Relaxed surfaces of Pm3Er (P63/mmc)

Miller indices refer to the conventional cell with roughly a = 7.2 Å, c = 5.6 Å. A slab's termination, or an adsorbate's site, needn't be the most stable one. Unless it was free, the lattice is the bulk crystal's, which may come from another functional.

A (0001) slab (6 Er and 18 Pm atoms), relaxed in PBEsol:
24
Lattice="7.171 0 0 -3.5855 6.2103 0 0 0 29.7665" pbc="T T F"
Pm 1.796 1.037 7.75
Pm 5.375 1.037 7.75
Er 0 4.14 7.832
Pm 3.586 4.137 7.75
Pm 0 2.072 10.541
Er 3.586 2.07 10.514
Pm -1.791 5.174 10.541
Pm 1.791 5.174 10.541
Pm 1.803 1.041 13.478
Pm 5.368 1.041 13.478
Er 0 4.14 13.474
Pm 3.586 4.129 13.478
Pm 0 2.082 16.289
Er 3.586 2.07 16.292
Pm -1.783 5.169 16.289
Pm 1.783 5.169 16.289
Pm 1.794 1.036 19.226
Pm 5.377 1.036 19.226
Pm 3.586 4.139 19.226
Er 0 4.14 19.253
Er 3.586 2.07 21.934
Pm 0 2.074 22.016
Pm -1.79 5.173 22.016
Pm 1.79 5.173 22.016

A (10-10) slab (6 Er and 18 Pm atoms), relaxed in PBEsol:
24
Lattice="5.7146 0 0 0 7.171 0 0 0 32.0336" pbc="T T F"
Pm 1.429 1.796 7.758
Pm 1.429 5.375 7.758
Er 4.286 0 8.851
Pm 4.286 3.586 8.868
Pm 1.429 0 10.775
Er 1.429 3.586 10.762
Pm 4.286 1.812 11.858
Pm 4.286 5.359 11.858
Pm 1.429 1.811 13.949
Pm 1.429 5.36 13.949
Pm 4.286 0 14.981
Er 4.286 3.586 15.014
Er 1.429 0 17.02
Pm 1.429 3.586 17.053
Pm 4.286 1.774 18.085
Pm 4.286 5.397 18.085
Pm 1.429 1.773 20.176
Pm 1.429 5.398 20.176
Er 4.286 0 21.272
Pm 4.286 3.586 21.259
Pm 1.429 0 23.166
Er 1.429 3.586 23.182
Pm 4.286 1.79 24.276
Pm 4.286 5.381 24.276

A (20-21) slab (8 Er and 24 Pm atoms), relaxed in PBEsol:
32
Lattice="7.171 0 0 3.5855 13.0075 0 0 0 24.1262" pbc="T T F"
Pm 3.585 5.773 7.869
Er 7.171 5.777 7.945
Pm 5.379 12.293 7.869
Pm 8.963 12.293 7.87
Pm 7.17 2.231 8.218
Pm 5.387 8.725 8.248
Pm 8.951 8.725 8.246
Er 3.585 2.233 8.373
Pm 1.788 4.281 10.438
Pm 5.384 4.281 10.439
Pm 3.586 10.739 10.432
Er 7.172 10.776 10.432
Pm 1.797 0.73 10.944
Pm 5.372 0.729 10.944
Er 3.583 7.256 10.93
Pm 7.169 7.275 10.946
Er 3.588 2.786 13.196
Pm 7.173 2.768 13.18
Pm 5.374 9.313 13.183
Pm 8.97 9.314 13.182
Pm 1.787 5.761 13.688
Pm 5.383 5.762 13.688
Er 3.585 12.273 13.694
Pm 7.171 12.311 13.694
Er 3.586 7.81 15.753
Pm 1.784 1.317 15.878
Pm 5.392 1.318 15.88
Pm 7.172 7.812 15.908
Er 7.171 4.265 16.181
Pm 3.586 4.27 16.258
Pm 5.378 10.757 16.258
Pm 8.964 10.757 16.256

A (30-31) slab (12 Er and 36 Pm atoms), relaxed in PBEsol:
48
Lattice="7.171 0 0 3.5855 18.234 0 0 0 26.1848" pbc="T T F"
Pm 3.587 0.186 7.797
Pm 1.805 3.188 7.838
Pm 5.368 3.188 7.838
Er 7.173 0.236 7.917
Pm 5.39 11.934 8.8
Pm 8.96 11.934 8.8
Pm 3.586 14.935 8.769
Er 7.172 14.947 8.878
Pm 1.774 8.456 9.646
Pm 5.398 8.456 9.643
Er 7.172 5.402 9.842
Pm 3.587 5.419 9.854
Er 3.585 2.074 10.607
Pm 5.386 17.27 10.622
Pm 8.962 17.27 10.621
Pm 7.17 2.081 10.659
Pm 3.588 10.759 11.558
Er 7.172 10.789 11.558
Pm 5.387 13.819 11.632
Pm 8.954 13.817 11.633
Pm 1.813 4.412 12.601
Pm 5.361 4.411 12.601
Er 3.585 7.449 12.583
Pm 7.169 7.443 12.585
Pm 1.81 0.962 13.584
Pm 5.358 0.961 13.584
Pm 3.588 16.164 13.6
Er 7.171 16.158 13.602
Pm 5.369 9.788 14.553
Pm 8.974 9.79 14.552
Er 3.585 12.817 14.627
Pm 7.169 12.848 14.627
Pm 7.172 3.292 15.526
Er 3.586 3.299 15.578
Pm 1.794 6.337 15.564
Pm 5.371 6.337 15.563
Er 3.584 18.205 16.343
Pm 7.17 18.188 16.331
Pm 5.359 15.151 16.542
Pm 8.982 15.151 16.539
Er 3.584 8.66 17.307
Pm 7.17 8.672 17.416
Pm 5.367 11.673 17.385
Pm 8.968 11.673 17.385
Pm 1.803 2.185 18.347
Pm 5.366 2.185 18.347
Er 7.169 5.137 18.267
Pm 3.584 5.187 18.388
